Relaxed structures from a DFT study of CH2N adsorbed on Mo/N-terminated β-Mo2N(001)

They can include metastable forms and reference structures, such as a clean host or a free molecule. Learned potentials proposed many of the starting structures, and made any amorphous part.

A slab (CH2Mo72N37), relaxed in rev-vdW-DF2 with the first 72 atoms held:
112
Lattice="12.0037 0 0 -3.0009 9.0027 0 0 0 25" pbc="T T F"
Mo 1.511 1.5 6
Mo 7.512 1.5 6
Mo -1.49 4.501 6
Mo 4.511 4.501 6
Mo 1.51 7.502 6
Mo 7.512 7.502 6
N 0.01 0 6.094
N 6.012 0 6.094
N 3.011 3.001 6.094
N 9.013 3.001 6.094
N 0.01 6.002 6.094
N 6.012 6.002 6.094
Mo 4.511 1.5 6.188
Mo 10.513 1.5 6.188
Mo 1.511 4.501 6.188
Mo 7.512 4.501 6.188
Mo -1.49 7.502 6.188
Mo 4.511 7.502 6.188
Mo 3.011 0 7.997
Mo 9.013 0 7.997
Mo 0.01 3.001 7.997
Mo 6.012 3.001 7.997
Mo 3.011 6.002 7.997
Mo 9.013 6.002 7.997
N 1.511 1.5 8.091
N 7.512 1.5 8.091
N -1.49 4.501 8.091
N 4.511 4.501 8.091
N 1.51 7.502 8.091
N 7.512 7.502 8.091
Mo 0.01 0 8.185
Mo 6.012 0 8.185
Mo 3.011 3.001 8.185
Mo 9.013 3.001 8.185
Mo 0.01 6.002 8.185
Mo 6.012 6.002 8.185
Mo 4.511 1.5 9.993
Mo 10.513 1.5 9.993
Mo 1.511 4.501 9.993
Mo 7.512 4.501 9.993
Mo -1.49 7.502 9.993
Mo 4.511 7.502 9.993
N 3.011 0 10.088
N 9.013 0 10.088
N 0.01 3.001 10.088
N 6.012 3.001 10.088
N 3.011 6.002 10.088
N 9.013 6.002 10.088
Mo 1.511 1.5 10.182
Mo 7.512 1.5 10.182
Mo -1.49 4.501 10.182
Mo 4.511 4.501 10.182
Mo 1.51 7.502 10.182
Mo 7.512 7.502 10.182
Mo 0.01 0 11.99
Mo 6.012 0 11.99
Mo 3.011 3.001 11.99
Mo 9.013 3.001 11.99
Mo 0.01 6.002 11.99
Mo 6.012 6.002 11.99
N 4.511 1.5 12.084
N 10.513 1.5 12.084
N 1.511 4.501 12.084
N 7.512 4.501 12.084
N -1.49 7.502 12.084
N 4.511 7.502 12.084
Mo 3.011 0 12.178
Mo 9.013 0 12.178
Mo 0.01 3.001 12.178
Mo 6.012 3.001 12.178
Mo 3.011 6.002 12.178
Mo 9.013 6.002 12.178
N 0.015 0.004 14.052
Mo 1.513 1.513 14.134
Mo 7.521 1.488 14.138
N 3.006 3.011 14.055
N 9.012 2.997 14.052
N -0.001 6.014 14.057
N 6.026 5.987 14.063
N 3.024 8.985 14.057
Mo 4.519 1.505 14.222
Mo 4.487 4.488 14.185
Mo 10.491 4.521 14.153
Mo -1.547 7.454 14.237
Mo 1.52 7.515 14.185
Mo 7.522 7.49 14.16
Mo 10.519 1.497 14.26
Mo 1.511 4.522 14.252
Mo 7.551 4.523 14.26
Mo 4.509 7.474 14.255
Mo 5.982 2.927 16.012
Mo -0.003 3.024 15.977
Mo 9.073 3.007 16.049
Mo 2.997 5.993 16.009
Mo 9.013 6.004 15.99
Mo 6.026 8.985 15.977
Mo 8.995 8.969 16.048
Mo 3.053 0.109 16.093
Mo 5.975 0.071 16.085
Mo 3.104 2.917 16.123
Mo 0.02 6.005 16.051
Mo 6.006 6.007 16.056
N 1.401 1.53 16.244
N 7.602 1.495 16.257
N -1.49 4.541 16.344
N 4.518 4.519 16.334
N 1.512 7.497 16.331
N 7.511 7.476 16.348
N 3.735 1.484 17.468
C 5.103 1.458 17.691
H 5.57 2.407 18.116
H 5.506 0.632 18.336

A slab (CH2Mo72N37), relaxed in rev-vdW-DF2 with the first 72 atoms held:
112
Lattice="12.0037 0 0 -3.0009 9.0027 0 0 0 25" pbc="T T F"
Mo 1.511 1.5 6
Mo 7.512 1.5 6
Mo -1.49 4.501 6
Mo 4.511 4.501 6
Mo 1.51 7.502 6
Mo 7.512 7.502 6
N 0.01 0 6.094
N 6.012 0 6.094
N 3.011 3.001 6.094
N 9.013 3.001 6.094
N 0.01 6.002 6.094
N 6.012 6.002 6.094
Mo 4.511 1.5 6.188
Mo 10.513 1.5 6.188
Mo 1.511 4.501 6.188
Mo 7.512 4.501 6.188
Mo -1.49 7.502 6.188
Mo 4.511 7.502 6.188
Mo 3.011 0 7.997
Mo 9.013 0 7.997
Mo 0.01 3.001 7.997
Mo 6.012 3.001 7.997
Mo 3.011 6.002 7.997
Mo 9.013 6.002 7.997
N 1.511 1.5 8.091
N 7.512 1.5 8.091
N -1.49 4.501 8.091
N 4.511 4.501 8.091
N 1.51 7.502 8.091
N 7.512 7.502 8.091
Mo 0.01 0 8.185
Mo 6.012 0 8.185
Mo 3.011 3.001 8.185
Mo 9.013 3.001 8.185
Mo 0.01 6.002 8.185
Mo 6.012 6.002 8.185
Mo 4.511 1.5 9.993
Mo 10.513 1.5 9.993
Mo 1.511 4.501 9.993
Mo 7.512 4.501 9.993
Mo -1.49 7.502 9.993
Mo 4.511 7.502 9.993
N 3.011 0 10.088
N 9.013 0 10.088
N 0.01 3.001 10.088
N 6.012 3.001 10.088
N 3.011 6.002 10.088
N 9.013 6.002 10.088
Mo 1.511 1.5 10.182
Mo 7.512 1.5 10.182
Mo -1.49 4.501 10.182
Mo 4.511 4.501 10.182
Mo 1.51 7.502 10.182
Mo 7.512 7.502 10.182
Mo 0.01 0 11.99
Mo 6.012 0 11.99
Mo 3.011 3.001 11.99
Mo 9.013 3.001 11.99
Mo 0.01 6.002 11.99
Mo 6.012 6.002 11.99
N 4.511 1.5 12.084
N 10.513 1.5 12.084
N 1.511 4.501 12.084
N 7.512 4.501 12.084
N -1.49 7.502 12.084
N 4.511 7.502 12.084
Mo 3.011 0 12.178
Mo 9.013 0 12.178
Mo 0.01 3.001 12.178
Mo 6.012 3.001 12.178
Mo 3.011 6.002 12.178
Mo 9.013 6.002 12.178
N 11.998 0.009 14.073
N 3.022 2.983 14.061
N 9 3.017 14.053
N 0.021 5.988 14.073
N 6.009 6.006 14.057
N 3.009 8.998 14.064
Mo 1.508 1.482 14.17
Mo 7.497 1.511 14.156
Mo 7.443 4.444 14.242
Mo -1.472 4.494 14.156
Mo 4.521 4.492 14.161
Mo -1.471 7.521 14.162
Mo 1.501 7.496 14.177
Mo 7.504 7.518 14.155
Mo 4.531 1.51 14.274
Mo 10.515 1.517 14.255
Mo 1.497 4.478 14.256
Mo 4.517 7.505 14.27
Mo -0.01 2.987 16
Mo 6.006 2.997 15.988
Mo 8.998 2.99 16.046
Mo 2.983 5.986 15.989
Mo -0.021 8.963 16.014
Mo 6.025 9 15.997
Mo 6.054 0.001 16.061
Mo 3.003 3.037 16.053
Mo 5.999 5.984 16.054
Mo 9.049 6.047 16.079
Mo -0.11 6.175 16.082
Mo -2.809 8.896 16.082
N 1.539 1.54 16.328
N 7.508 1.516 16.344
N -1.478 4.451 16.299
N 4.513 4.499 16.345
N 1.562 7.518 16.327
N 7.46 7.524 16.297
N -1.657 7.341 17.169
C 9.634 6.634 18.152
H -1.823 5.878 18.729
H 8.879 7.186 18.726

A slab (CH2Mo72N37), relaxed in rev-vdW-DF2 with the first 72 atoms held:
112
Lattice="12.0037 0 0 -3.0009 9.0027 0 0 0 25" pbc="T T F"
Mo 1.511 1.5 6
Mo 7.512 1.5 6
Mo -1.49 4.501 6
Mo 4.511 4.501 6
Mo 1.51 7.502 6
Mo 7.512 7.502 6
N 0.01 0 6.094
N 6.012 0 6.094
N 3.011 3.001 6.094
N 9.013 3.001 6.094
N 0.01 6.002 6.094
N 6.012 6.002 6.094
Mo 4.511 1.5 6.188
Mo 10.513 1.5 6.188
Mo 1.511 4.501 6.188
Mo 7.512 4.501 6.188
Mo -1.49 7.502 6.188
Mo 4.511 7.502 6.188
Mo 3.011 0 7.997
Mo 9.013 0 7.997
Mo 0.01 3.001 7.997
Mo 6.012 3.001 7.997
Mo 3.011 6.002 7.997
Mo 9.013 6.002 7.997
N 1.511 1.5 8.091
N 7.512 1.5 8.091
N -1.49 4.501 8.091
N 4.511 4.501 8.091
N 1.51 7.502 8.091
N 7.512 7.502 8.091
Mo 0.01 0 8.185
Mo 6.012 0 8.185
Mo 3.011 3.001 8.185
Mo 9.013 3.001 8.185
Mo 0.01 6.002 8.185
Mo 6.012 6.002 8.185
Mo 4.511 1.5 9.993
Mo 10.513 1.5 9.993
Mo 1.511 4.501 9.993
Mo 7.512 4.501 9.993
Mo -1.49 7.502 9.993
Mo 4.511 7.502 9.993
N 3.011 0 10.088
N 9.013 0 10.088
N 0.01 3.001 10.088
N 6.012 3.001 10.088
N 3.011 6.002 10.088
N 9.013 6.002 10.088
Mo 1.511 1.5 10.182
Mo 7.512 1.5 10.182
Mo -1.49 4.501 10.182
Mo 4.511 4.501 10.182
Mo 1.51 7.502 10.182
Mo 7.512 7.502 10.182
Mo 0.01 0 11.99
Mo 6.012 0 11.99
Mo 3.011 3.001 11.99
Mo 9.013 3.001 11.99
Mo 0.01 6.002 11.99
Mo 6.012 6.002 11.99
N 4.511 1.5 12.084
N 10.513 1.5 12.084
N 1.511 4.501 12.084
N 7.512 4.501 12.084
N -1.49 7.502 12.084
N 4.511 7.502 12.084
Mo 3.011 0 12.178
Mo 9.013 0 12.178
Mo 0.01 3.001 12.178
Mo 6.012 3.001 12.178
Mo 3.011 6.002 12.178
Mo 9.013 6.002 12.178
N -2.979 8.986 14.012
N 6.006 0.002 14.054
Mo 7.513 1.518 14.145
N 3.01 2.995 14.06
N 9.001 3.012 14.081
N 0.006 5.995 14.065
N 6.001 6.014 14.056
Mo 1.5 1.468 14.164
Mo 10.557 1.502 14.189
Mo 4.492 4.514 14.156
Mo 10.482 4.494 14.188
Mo 4.436 7.439 14.228
Mo 1.509 7.496 14.162
Mo 7.532 7.52 14.171
Mo 4.519 1.503 14.262
Mo 1.532 4.518 14.268
Mo 7.527 4.513 14.269
Mo -1.516 7.499 14.287
Mo 2.998 0.007 15.987
Mo 9.034 0.057 16.022
Mo 0.053 3.033 15.951
Mo 6.019 3.013 15.983
Mo 3.008 6.009 15.985
Mo 5.992 5.997 16.047
Mo 9.007 5.977 16.009
Mo 9.204 2.812 16.126
Mo 3.053 3.009 16.055
Mo 0.003 6.03 16.055
Mo 2.992 8.976 16.05
Mo 11.875 0.162 16.17
N 1.537 1.52 16.303
N 7.431 1.519 16.27
N -1.458 4.507 16.348
N 4.5 4.522 16.344
N 1.499 7.496 16.344
N 7.518 7.454 16.308
N 10.057 1.184 17.336
C 11.112 0.803 18.176
H -0.342 1.615 18.676
H 7.894 8.956 18.839
